Relaxed point defects in La3TaS6Se (P63)

Each is one defect in a periodic cell, named by the atoms that it adds and removes. Nearby atoms may have rearranged, and its site needn't be the most stable one. Unless it was free, the lattice is the bulk crystal's, which may come from another functional.

Ca in place of one La atom (CaLa17S36Se6Ta6, charge +1), loosely relaxed in r2SCAN:
66
Lattice="5.2678 -9.1241 0 -5.2678 -9.1241 0 0 0 -17.7606" pbc="T T T"
Se 0.024 -12.199 -17.491
S 1.784 -6.19 -17.173
Ta -0.785 -6.596 -16.598
La 2.856 -11.214 -16.29
La -2.278 -10.268 -16.317
S 2.819 -7.792 -16.307
S 0.405 -2.356 -16.262
Ca -0.379 -15.007 -16.233
S -3.027 -7.445 -16.137
S -1.974 -12.926 -14.801
S 0.376 -10.079 -14.761
S 1.714 -13.46 -14.735
Se -0.038 -6.109 -14.377
Ta 0.004 -12.17 -13.937
S 3.483 -10.57 -13.332
La 0.585 -2.995 -13.317
S -0.386 -15.795 -13.22
S -2.933 -9.929 -13.236
La 2.378 -7.975 -13.183
La -2.869 -7.098 -13.149
S 2.005 -5.263 -11.77
S -1.664 -4.679 -11.763
S -0.282 -8.137 -11.687
Se 0.032 -12.116 -11.557
Ta 0.008 -6.001 -10.943
La 2.915 -11.099 -10.369
La -0.512 -15.137 -10.338
La -2.315 -10.164 -10.326
S 3.04 -8.275 -10.281
S 0.447 -2.382 -10.297
S -3.387 -7.548 -10.243
S 1.689 -13.466 -8.842
S -1.943 -12.89 -8.842
S 0.345 -10.019 -8.831
Se 0.03 -6.04 -8.568
Ta 0.04 -12.128 -8.021
La 2.363 -8.052 -7.397
La -2.874 -7.103 -7.38
La 0.551 -3.05 -7.411
S -0.41 -15.827 -7.329
S 3.406 -10.688 -7.345
S -2.988 -9.938 -7.307
S 2.002 -5.298 -5.888
S -1.633 -4.761 -5.851
S -0.296 -8.16 -5.84
Se -0.018 -12.171 -5.638
Ta 0.041 -6.065 -5.017
La -0.572 -15.17 -4.456
La 2.864 -11.148 -4.51
La -2.348 -10.206 -4.453
S 3.007 -8.321 -4.407
S -3.428 -7.579 -4.414
S 0.401 -2.405 -4.356
S 1.684 -13.502 -2.973
S -1.993 -12.924 -2.891
S 0.305 -10.098 -2.945
Se 0.095 -6.048 -2.613
Ta 0.02 -12.198 -2.118
La -2.978 -7.127 -1.661
La 2.32 -8.079 -1.589
La 0.483 -3.004 -1.518
S -0.446 -15.806 -1.417
S 3.355 -10.703 -1.368
S -3.1 -9.931 -1.432
S -0.374 -8.51 -0.045
S -1.56 -4.798 -0.01

Ca in place of one La atom (CaLa35S72Se12Ta12, charge -1), relaxed in r2SCAN:
132
Lattice="5.2678 -9.1241 11.8404 -10.5355 0 11.8404 -5.2678 -9.1241 -11.8404" pbc="T T T"
La -7.639 -11.117 -4.426
La -2.348 -10.174 -4.419
La -5.814 -6.069 -4.422
S -4.847 -11.527 -4.338
S -7.557 -8.293 -4.329
S -3.396 -7.559 -4.32
S -1.992 -12.917 -2.912
S -10.216 -10.067 -2.911
S -3.614 -4.377 -2.913
La -4.718 -12.201 -1.452
La -8.192 -8.082 -1.459
La -2.904 -7.127 -1.451
S -7.13 -10.697 -1.384
S -2.995 -9.956 -1.377
S -5.698 -6.729 -1.374
S -3.322 -14.449 0.048
S -6.943 -13.878 0.036
S -10.853 -8.199 0.039
S -8.563 -5.332 0.048
S -1.659 -4.763 0.046
S -0.331 -8.194 0.052
Se -10.543 -12.174 0.286
Se 0.009 -12.15 0.286
Se -5.273 -3.038 0.289
Ta -5.291 -15.217 0.862
Ta -10.546 -6.101 0.866
Ta -0.005 -6.092 0.867
Ca -0.533 -15.236 1.525
La -7.643 -11.141 1.495
La -12.893 -10.159 1.496
La -2.338 -10.201 1.504
La -5.822 -6.073 1.497
La -2.368 -1.985 1.5
S -2.285 -17.429 1.57
S -4.85 -11.521 1.577
S -7.549 -8.308 1.587
S -13.932 -7.57 1.576
S -3.414 -7.572 1.589
S 0.426 -2.414 1.58
S -8.888 -13.502 3.005
S -2.004 -12.968 2.98
S -10.216 -10.068 3.008
S 0.317 -10.116 3.025
S -3.615 -4.374 3.003
S -7.253 -3.81 3
Se -5.283 -15.211 3.247
Se -10.521 -6.089 3.247
Se -0.003 -6.091 3.249
Ta -10.542 -12.17 3.828
Ta -0.015 -12.235 3.805
Ta -5.271 -3.044 3.826
La -2.894 -17.167 4.421
La -13.454 -7.111 4.428
La -4.702 -12.2 4.452
S -7.123 -10.703 4.534
S -13.524 -9.956 4.54
S -2.999 -9.949 4.537
La -8.197 -8.091 4.464
La -2.906 -7.12 4.458
S -5.705 -6.731 4.533
La 0.55 -3.058 4.464
S -1.859 -1.56 4.537
S -0.415 -15.827 4.591
S -5.585 -17.318 5.959
S -3.289 -14.444 5.972
S -6.921 -13.882 5.965
S -10.866 -8.193 5.961
S -0.335 -8.194 5.96
S -8.559 -5.329 5.967
S 1.973 -5.326 5.966
S -12.194 -4.756 5.961
S -1.665 -4.754 5.964
Se -10.539 -12.173 6.209
Se -0.008 -12.173 6.194
Se -5.275 -3.042 6.207
Ta -5.27 -15.221 6.787
Ta -10.545 -6.094 6.784
Ta -0.011 -6.092 6.781
La -11.107 -15.202 7.449
La -7.635 -11.144 7.418
La 2.895 -11.139 7.415
La -2.343 -10.183 7.413
La -5.828 -6.073 7.419
La -7.619 -1.034 7.424
S -8.685 -16.675 7.496
S -4.837 -11.529 7.499
S -7.551 -8.309 7.499
S 2.969 -8.313 7.493
S -3.42 -7.567 7.499
S -10.107 -2.402 7.501
S -8.876 -13.491 8.927
S -1.984 -12.935 8.929
S -10.211 -10.064 8.925
S 0.321 -10.07 8.925
S -3.616 -4.377 8.918
S -7.251 -3.81 8.922
Se -5.281 -15.222 9.168
Se -10.536 -6.091 9.166
Se -0.009 -6.098 9.161
Ta -0.001 -12.167 9.747
Ta -5.268 -3.045 9.746
Ta -10.537 -12.163 9.754
La -8.232 -16.232 10.42
S -10.995 -15.827 10.416
La -4.714 -12.195 10.383
La -8.2 -8.093 10.381
La 2.365 -8.074 10.416
La -2.91 -7.121 10.378
La -9.981 -3.062 10.385
S -7.118 -10.697 10.458
S 3.41 -10.707 10.45
S -2.994 -9.952 10.454
S -5.708 -6.733 10.456
S -8.259 -0.827 10.451
S -6.923 -13.878 11.884
S -0.343 -8.195 11.878
S -8.557 -5.329 11.883
La -7.648 -11.152 13.347
La -2.348 -10.17 13.337
La -5.837 -6.077 13.348
S -4.841 -11.522 13.42
S -7.565 -8.312 13.418
S -3.422 -7.559 13.422
S -8.851 -13.507 14.834
S -7.255 -3.813 14.847
S 0.314 -10.067 14.852
La -4.712 -12.186 16.304
La -8.193 -8.09 16.304
La -2.906 -7.116 16.307
S -7.106 -10.688 16.382
S -2.987 -9.947 16.377
S -5.704 -6.734 16.378

Ca in place of one La atom (CaLa35S72Se12Ta12, atomic moments summing to 0.7 μB), relaxed in r2SCAN:
132
Lattice="5.2678 -9.1241 11.8404 -10.5355 0 11.8404 -5.2678 -9.1241 -11.8404" pbc="T T T"
La -7.644 -11.131 -4.431
La -2.35 -10.182 -4.422
La -5.829 -6.075 -4.42
S -4.849 -11.531 -4.349
S -7.564 -8.303 -4.335
S -3.408 -7.562 -4.329
S -1.995 -12.92 -2.911
S -10.218 -10.07 -2.911
S -3.612 -4.382 -2.912
La -4.719 -12.208 -1.46
La -8.205 -8.083 -1.457
La -2.911 -7.125 -1.451
S -7.134 -10.704 -1.394
S -3 -9.958 -1.387
S -5.709 -6.735 -1.378
S -6.953 -13.881 0.034
S -10.868 -8.204 0.046
S -0.34 -8.199 0.05
S -8.568 -5.335 0.044
S -1.669 -4.765 0.045
S -3.33 -14.462 0.052
Se -10.547 -12.171 0.285
Se 0.005 -12.154 0.288
Se -5.272 -3.039 0.287
Ta -5.304 -15.224 0.863
Ta -10.553 -6.105 0.861
Ta -0.014 -6.097 0.865
Ca -0.553 -15.218 1.529
La -7.646 -11.147 1.492
La -12.89 -10.171 1.494
La -2.34 -10.199 1.5
La -5.838 -6.072 1.494
La -2.369 -1.997 1.501
S -2.281 -17.435 1.564
S -4.85 -11.529 1.567
S -7.56 -8.311 1.579
S -13.966 -7.577 1.571
S -3.426 -7.569 1.58
S 0.428 -2.423 1.573
S -8.89 -13.508 3.001
S -2.006 -12.961 2.982
S -10.219 -10.072 3.009
S 0.317 -10.119 3.023
S -3.616 -4.379 3.002
S -7.257 -3.812 2.997
Se -5.288 -15.226 3.248
Se -10.536 -6.104 3.243
Se -0.012 -6.102 3.247
Ta -10.543 -12.173 3.827
Ta -0.014 -12.236 3.81
Ta -5.273 -3.048 3.824
La -2.905 -17.173 4.43
La -4.704 -12.207 4.45
La -13.46 -7.111 4.442
S -7.131 -10.713 4.525
S -13.532 -9.957 4.529
S -3.007 -9.951 4.531
La -8.208 -8.096 4.461
La -2.917 -7.121 4.458
S -5.718 -6.732 4.527
La 0.554 -3.072 4.459
S -1.855 -1.569 4.524
S -0.425 -15.827 4.586
S -5.598 -17.323 5.96
S -3.296 -14.451 5.974
S -6.933 -13.89 5.961
S -10.874 -8.201 5.963
S -0.346 -8.198 5.96
S -8.567 -5.337 5.963
S 1.967 -5.335 5.964
S -12.201 -4.76 5.961
S -1.673 -4.758 5.961
Se -10.545 -12.17 6.208
Se -0.011 -12.177 6.198
Se -5.279 -3.043 6.205
Ta -5.281 -15.227 6.787
Ta -10.552 -6.102 6.781
Ta -0.02 -6.096 6.781
La -11.119 -15.2 7.436
La -7.641 -11.152 7.415
La 2.894 -11.148 7.417
La -2.348 -10.188 7.412
La -5.844 -6.071 7.414
La -7.617 -1.042 7.42
S -8.696 -16.679 7.492
S -4.842 -11.535 7.493
S -7.56 -8.315 7.492
S 2.964 -8.319 7.485
S -3.432 -7.566 7.492
S -10.106 -2.408 7.493
S -8.879 -13.497 8.924
S -1.991 -12.938 8.927
S -10.216 -10.068 8.926
S 0.319 -10.079 8.926
S -3.621 -4.38 8.917
S -7.257 -3.81 8.922
Se -5.288 -15.23 9.168
Se -10.543 -6.099 9.165
Se -0.018 -6.106 9.162
Ta -0.005 -12.176 9.746
Ta -5.273 -3.047 9.744
Ta -10.539 -12.168 9.754
La -8.238 -16.231 10.414
S -11.007 -15.834 10.397
La -4.712 -12.2 10.378
S -7.123 -10.708 10.447
S 3.416 -10.712 10.446
La -8.212 -8.096 10.378
La 2.35 -8.08 10.411
La -2.92 -7.122 10.377
S -5.719 -6.737 10.448
La -9.974 -3.073 10.381
S -8.262 -0.829 10.446
S -2.997 -9.956 10.451
S -6.939 -13.888 11.887
S -0.349 -8.203 11.882
S -8.563 -5.337 11.884
La -7.648 -11.16 13.342
La -2.349 -10.178 13.337
La -5.848 -6.078 13.342
S -4.84 -11.534 13.412
S -7.57 -8.319 13.411
S -3.431 -7.561 13.412
S -8.854 -13.515 14.834
S -7.258 -3.814 14.847
S 0.315 -10.071 14.853
La -4.708 -12.198 16.298
La -8.205 -8.097 16.301
La -2.919 -7.119 16.304
S -7.113 -10.703 16.373
S -2.994 -9.953 16.371
S -5.718 -6.739 16.364
